Relaxed structures from a DFT study of Cr on Cu's site in Cu (Fm-3m)

They can include metastable forms and reference structures, such as a clean host or a free molecule. Learned potentials proposed many of the starting structures, and made any amorphous part.

A periodic cell (CrCu107, net moment 2.5 μB), relaxed in PBEsol:
108
Lattice="0 0 10.6901 10.6901 0 0 0 10.6901 0" pbc="T T T"
Cu 1.779 0.003 1.78
Cu 5.328 0.003 1.793
Cu 8.921 0.003 1.793
Cu 0.002 1.79 1.782
Cu 3.557 1.79 1.782
Cu 7.124 1.799 1.792
Cu 1.78 3.57 1.781
Cu 5.338 3.571 1.782
Cu 8.911 3.572 1.783
Cu 0.001 5.348 1.781
Cu 3.558 5.349 1.781
Cu 7.124 5.348 1.779
Cu 1.779 7.127 1.781
Cu 5.338 7.126 1.782
Cu 8.911 7.126 1.782
Cu 0.003 8.907 1.782
Cu 3.556 8.908 1.783
Cu 7.124 8.898 1.793
Cu 0.006 0.003 3.568
Cu 3.553 0.003 3.568
Cu 7.125 0.003 3.561
Cu 1.779 1.788 3.563
Cu 5.339 1.79 3.564
Cu 8.912 1.79 3.565
Cu 0 3.569 3.562
Cu 3.559 3.569 3.562
Cu 7.125 3.575 3.568
Cu 1.78 5.348 3.562
Cu 5.34 5.348 3.563
Cu 8.91 5.348 3.563
Cu 0 7.128 3.562
Cu 3.559 7.128 3.562
Cu 7.125 7.122 3.568
Cu 1.78 8.908 3.563
Cu 5.339 8.907 3.565
Cu 8.911 8.907 3.565
Cu 1.779 0.003 5.341
Cu 5.341 0.003 5.341
Cu 8.908 0.003 5.341
Cu 0.001 1.789 5.341
Cu 3.558 1.789 5.341
Cu 7.125 1.787 5.342
Cu 1.779 3.569 5.341
Cu 5.339 3.57 5.341
Cu 8.91 3.57 5.341
Cu 0 5.348 5.341
Cu 3.559 5.348 5.341
Cu 7.125 5.348 5.341
Cu 1.779 7.127 5.341
Cu 5.339 7.127 5.341
Cu 8.91 7.126 5.341
Cu 0.001 8.908 5.341
Cu 3.558 8.908 5.342
Cu 7.125 8.91 5.341
Cu 0.006 0.003 7.115
Cu 3.553 0.004 7.115
Cu 7.124 0.003 7.121
Cu 1.779 1.788 7.12
Cu 5.338 1.79 7.118
Cu 8.911 1.79 7.118
Cu 0 3.569 7.121
Cu 3.559 3.569 7.121
Cu 7.125 3.575 7.115
Cu 1.779 5.348 7.121
Cu 5.34 5.348 7.12
Cu 8.91 5.348 7.12
Cu 0 7.128 7.121
Cu 3.559 7.128 7.121
Cu 7.125 7.122 7.115
Cu 1.779 8.908 7.12
Cu 5.338 8.907 7.118
Cu 8.911 8.907 7.118
Cu 1.779 0.003 8.903
Cu 5.328 0.004 8.89
Cu 8.921 0.003 8.89
Cu 0.002 1.789 8.9
Cu 3.556 1.79 8.9
Cu 7.124 1.8 8.89
Cu 1.779 3.57 8.901
Cu 5.338 3.571 8.9
Cu 8.911 3.572 8.9
Cu 0.001 5.348 8.901
Cu 3.558 5.348 8.901
Cu 7.125 5.348 8.903
Cu 1.779 7.127 8.901
Cu 5.339 7.126 8.9
Cu 8.911 7.125 8.9
Cu 0.003 8.907 8.9
Cu 3.556 8.908 8.9
Cu 7.124 8.897 8.89
Cu 3.56 0.003 10.686
Cr 7.125 0.004 10.687
Cu 10.689 0.003 10.686
Cu 1.779 1.787 10.686
Cu 5.328 1.799 10.687
Cu 8.92 1.8 10.686
Cu 0.006 3.575 10.686
Cu 3.553 3.575 10.687
Cu 7.124 3.567 10.686
Cu 1.78 5.348 10.687
Cu 5.341 5.349 10.686
Cu 8.908 5.348 10.686
Cu 0.006 7.122 10.686
Cu 3.553 7.122 10.686
Cu 7.124 7.129 10.686
Cu 1.779 8.91 10.687
Cu 5.328 8.897 10.686
Cu 8.921 8.896 10.687

A periodic cell (CrCu107, net moment 3.8 μB), relaxed in PBEsol:
108
Lattice="0 0 10.6901 10.6901 0 0 0 10.6901 0" pbc="T T T"
Cu 3.566 0 0
Cr 7.127 0 0
Cu 10.687 0 0
Cu 1.782 1.781 0
Cu 5.328 1.798 0
Cu 8.925 1.798 0
Cu 0.008 3.571 0
Cu 3.556 3.571 0
Cu 7.127 3.56 0
Cu 1.782 5.345 0
Cu 5.346 5.345 0
Cu 8.908 5.345 0
Cu 0.008 7.119 0
Cu 3.556 7.119 0
Cu 7.127 7.13 0
Cu 1.782 8.909 0
Cu 5.328 8.892 0
Cu 8.925 8.892 0
Cu 1.782 0 1.781
Cu 5.328 0 1.798
Cu 8.925 0 1.798
Cu 0.005 1.785 1.785
Cu 3.559 1.785 1.785
Cu 7.127 1.798 1.798
Cu 1.782 3.565 1.784
Cu 5.342 3.568 1.785
Cu 8.912 3.568 1.785
Cu 0.002 5.345 1.784
Cu 3.562 5.345 1.784
Cu 7.127 5.345 1.781
Cu 1.782 7.125 1.784
Cu 5.342 7.122 1.785
Cu 8.912 7.122 1.785
Cu 0.005 8.905 1.785
Cu 3.559 8.905 1.785
Cu 7.127 8.892 1.798
Cu 0.008 0 3.571
Cu 3.556 0 3.571
Cu 7.127 0 3.56
Cu 1.782 1.784 3.565
Cu 5.342 1.785 3.568
Cu 8.912 1.785 3.568
Cu 0.002 3.565 3.565
Cu 3.562 3.565 3.565
Cu 7.127 3.571 3.571
Cu 1.782 5.345 3.565
Cu 5.343 5.345 3.565
Cu 8.91 5.345 3.565
Cu 0.002 7.125 3.565
Cu 3.562 7.125 3.565
Cu 7.127 7.119 3.571
Cu 1.782 8.907 3.565
Cu 5.342 8.905 3.568
Cu 8.912 8.905 3.568
Cu 1.782 0 5.345
Cu 5.346 0 5.345
Cu 8.908 0 5.345
Cu 0.002 1.784 5.345
Cu 3.562 1.784 5.345
Cu 7.127 1.781 5.345
Cu 1.782 3.565 5.345
Cu 5.343 3.565 5.345
Cu 8.91 3.565 5.345
Cu 0.001 5.345 5.345
Cu 3.562 5.345 5.345
Cu 7.127 5.345 5.345
Cu 1.782 7.126 5.345
Cu 5.343 7.125 5.345
Cu 8.91 7.125 5.345
Cu 0.002 8.907 5.345
Cu 3.562 8.907 5.345
Cu 7.127 8.909 5.345
Cu 0.008 0 7.119
Cu 3.556 0 7.119
Cu 7.127 0 7.13
Cu 1.782 1.784 7.125
Cu 5.342 1.785 7.122
Cu 8.912 1.785 7.122
Cu 0.002 3.565 7.125
Cu 3.562 3.565 7.125
Cu 7.127 3.571 7.119
Cu 1.782 5.345 7.126
Cu 5.343 5.345 7.125
Cu 8.91 5.345 7.125
Cu 0.002 7.125 7.125
Cu 3.562 7.125 7.125
Cu 7.127 7.119 7.119
Cu 1.782 8.907 7.125
Cu 5.342 8.905 7.122
Cu 8.912 8.905 7.122
Cu 1.782 0 8.909
Cu 5.328 0 8.892
Cu 8.925 0 8.892
Cu 0.005 1.785 8.905
Cu 3.559 1.785 8.905
Cu 7.127 1.798 8.892
Cu 1.782 3.565 8.907
Cu 5.342 3.568 8.905
Cu 8.912 3.568 8.905
Cu 0.002 5.345 8.907
Cu 3.562 5.345 8.907
Cu 7.127 5.345 8.909
Cu 1.782 7.125 8.907
Cu 5.342 7.122 8.905
Cu 8.912 7.122 8.905
Cu 0.005 8.905 8.905
Cu 3.559 8.905 8.905
Cu 7.127 8.892 8.892

A periodic cell (CrCu107, net moment 4.2 μB), relaxed in r2SCAN:
108
Lattice="0 0 10.7273 10.7273 0 0 0 10.7273 0" pbc="T T T"
Cu 3.582 0 0
Cr 7.152 0 0
Cu 10.721 0 0
Cu 1.788 1.787 0
Cu 5.338 1.814 0
Cu 8.965 1.814 0
Cu 0.01 3.586 0
Cu 3.566 3.586 0
Cu 7.152 3.57 0
Cu 1.788 5.364 0
Cu 5.365 5.364 0
Cu 8.938 5.364 0
Cu 0.01 7.141 0
Cu 3.566 7.141 0
Cu 7.152 7.158 0
Cu 1.788 8.94 0
Cu 5.338 8.913 0
Cu 8.965 8.913 0
Cu 1.788 0 1.787
Cu 5.338 0 1.814
Cu 8.965 0 1.814
Cu 0.007 1.792 1.792
Cu 3.569 1.792 1.792
Cu 7.152 1.814 1.814
Cu 1.788 3.578 1.79
Cu 5.359 3.583 1.792
Cu 8.944 3.583 1.792
Cu 0.002 5.364 1.79
Cu 3.574 5.364 1.79
Cu 7.152 5.364 1.787
Cu 1.788 7.149 1.79
Cu 5.359 7.145 1.792
Cu 8.944 7.145 1.792
Cu 0.007 8.935 1.792
Cu 3.569 8.935 1.792
Cu 7.152 8.913 1.814
Cu 0.01 0 3.586
Cu 3.566 0 3.586
Cu 7.152 0 3.57
Cu 1.788 1.79 3.578
Cu 5.359 1.792 3.583
Cu 8.944 1.792 3.583
Cu 0.002 3.578 3.578
Cu 3.574 3.578 3.578
Cu 7.152 3.586 3.586
Cu 1.788 5.364 3.577
Cu 5.361 5.364 3.578
Cu 8.942 5.364 3.578
Cu 0.002 7.149 3.578
Cu 3.574 7.149 3.578
Cu 7.152 7.141 3.586
Cu 1.788 8.937 3.578
Cu 5.359 8.935 3.583
Cu 8.944 8.935 3.583
Cu 1.788 0 5.364
Cu 5.365 0 5.364
Cu 8.938 0 5.364
Cu 0.002 1.79 5.364
Cu 3.574 1.79 5.364
Cu 7.152 1.787 5.364
Cu 1.788 3.577 5.364
Cu 5.361 3.578 5.364
Cu 8.942 3.578 5.364
Cu 0.002 5.364 5.364
Cu 3.574 5.364 5.364
Cu 7.152 5.364 5.364
Cu 1.788 7.15 5.364
Cu 5.361 7.149 5.364
Cu 8.942 7.149 5.364
Cu 0.002 8.937 5.364
Cu 3.574 8.937 5.364
Cu 7.152 8.94 5.364
Cu 0.01 0 7.141
Cu 3.566 0 7.141
Cu 1.788 1.79 7.149
Cu 5.359 1.792 7.145
Cu 8.944 1.792 7.145
Cu 0.002 3.578 7.149
Cu 3.574 3.578 7.149
Cu 7.152 3.586 7.141
Cu 1.788 5.364 7.15
Cu 5.361 5.364 7.149
Cu 8.942 5.364 7.149
Cu 0.002 7.149 7.149
Cu 3.574 7.149 7.149
Cu 7.152 7.141 7.141
Cu 1.788 8.937 7.149
Cu 5.359 8.935 7.145
Cu 8.944 8.935 7.145
Cu 7.152 0 7.158
Cu 1.788 0 8.94
Cu 5.338 0 8.913
Cu 8.965 0 8.913
Cu 0.007 1.792 8.935
Cu 3.569 1.792 8.935
Cu 7.152 1.814 8.913
Cu 1.788 3.578 8.937
Cu 5.359 3.583 8.935
Cu 8.944 3.583 8.935
Cu 0.002 5.364 8.937
Cu 3.574 5.364 8.937
Cu 7.152 5.364 8.94
Cu 1.788 7.149 8.937
Cu 5.359 7.145 8.935
Cu 8.944 7.145 8.935
Cu 0.007 8.935 8.935
Cu 3.569 8.935 8.935
Cu 7.152 8.913 8.913

A periodic cell (CrCu107, net moment 4 μB), relaxed in RPBE:
108
Lattice="0 0 11.0189 11.0189 0 0 0 11.0189 0" pbc="T T T"
Cu 3.678 0 0
Cr 7.346 0 0
Cu 11.014 0 0
Cu 1.836 1.836 0
Cu 5.49 1.856 0
Cu 9.202 1.856 0
Cu 0.008 3.681 0
Cu 3.665 3.681 0
Cu 7.346 3.668 0
Cu 1.836 5.509 0
Cu 5.51 5.509 0
Cu 9.181 5.509 0
Cu 0.008 7.338 0
Cu 3.665 7.338 0
Cu 7.346 7.351 0
Cu 1.836 9.183 0
Cu 5.49 9.162 0
Cu 9.202 9.162 0
Cu 1.836 0 1.836
Cu 0.006 1.84 1.84
Cu 3.667 1.84 1.84
Cu 1.836 3.675 1.838
Cu 5.506 3.679 1.84
Cu 9.186 3.679 1.84
Cu 0.002 5.509 1.838
Cu 3.671 5.509 1.838
Cu 7.346 5.509 1.836
Cu 1.836 7.344 1.838
Cu 5.506 7.34 1.84
Cu 9.186 7.34 1.84
Cu 0.006 9.179 1.84
Cu 3.667 9.179 1.84
Cu 5.49 0 1.856
Cu 9.202 0 1.856
Cu 7.346 1.856 1.856
Cu 7.346 9.162 1.856
Cu 0.008 0 3.681
Cu 3.665 0 3.681
Cu 7.346 0 3.668
Cu 1.836 1.838 3.675
Cu 5.506 1.84 3.679
Cu 9.186 1.84 3.679
Cu 0.002 3.675 3.675
Cu 3.671 3.675 3.675
Cu 7.346 3.681 3.681
Cu 1.836 5.509 3.674
Cu 5.507 5.509 3.675
Cu 9.184 5.509 3.675
Cu 0.002 7.344 3.675
Cu 3.671 7.344 3.675
Cu 7.346 7.338 3.681
Cu 1.836 9.18 3.675
Cu 5.506 9.179 3.679
Cu 9.186 9.179 3.679
Cu 1.836 0 5.509
Cu 5.51 0 5.509
Cu 9.181 0 5.509
Cu 0.002 1.838 5.509
Cu 3.671 1.838 5.509
Cu 7.346 1.836 5.509
Cu 1.836 3.674 5.509
Cu 5.507 3.675 5.509
Cu 9.184 3.675 5.509
Cu 0.001 5.509 5.509
Cu 3.672 5.509 5.509
Cu 7.346 5.509 5.509
Cu 1.836 7.345 5.509
Cu 5.507 7.344 5.509
Cu 9.184 7.344 5.509
Cu 0.002 9.18 5.509
Cu 3.671 9.18 5.509
Cu 7.346 9.183 5.509
Cu 0.008 0 7.338
Cu 3.665 0 7.338
Cu 1.836 1.838 7.344
Cu 5.506 1.84 7.34
Cu 9.186 1.84 7.34
Cu 0.002 3.675 7.344
Cu 3.671 3.675 7.344
Cu 7.346 3.681 7.338
Cu 1.836 5.509 7.345
Cu 5.507 5.509 7.344
Cu 9.184 5.509 7.344
Cu 0.002 7.344 7.344
Cu 3.671 7.344 7.344
Cu 7.346 7.338 7.338
Cu 1.836 9.18 7.344
Cu 5.506 9.179 7.34
Cu 9.186 9.179 7.34
Cu 7.346 0 7.351
Cu 1.836 0 9.183
Cu 5.49 0 9.162
Cu 9.202 0 9.162
Cu 0.006 1.84 9.179
Cu 3.667 1.84 9.179
Cu 7.346 1.856 9.162
Cu 1.836 3.675 9.18
Cu 5.506 3.679 9.179
Cu 9.186 3.679 9.179
Cu 0.002 5.509 9.18
Cu 3.671 5.509 9.18
Cu 7.346 5.509 9.183
Cu 1.836 7.344 9.18
Cu 5.506 7.34 9.179
Cu 9.186 7.34 9.179
Cu 0.006 9.179 9.179
Cu 3.667 9.179 9.179
Cu 7.346 9.162 9.162
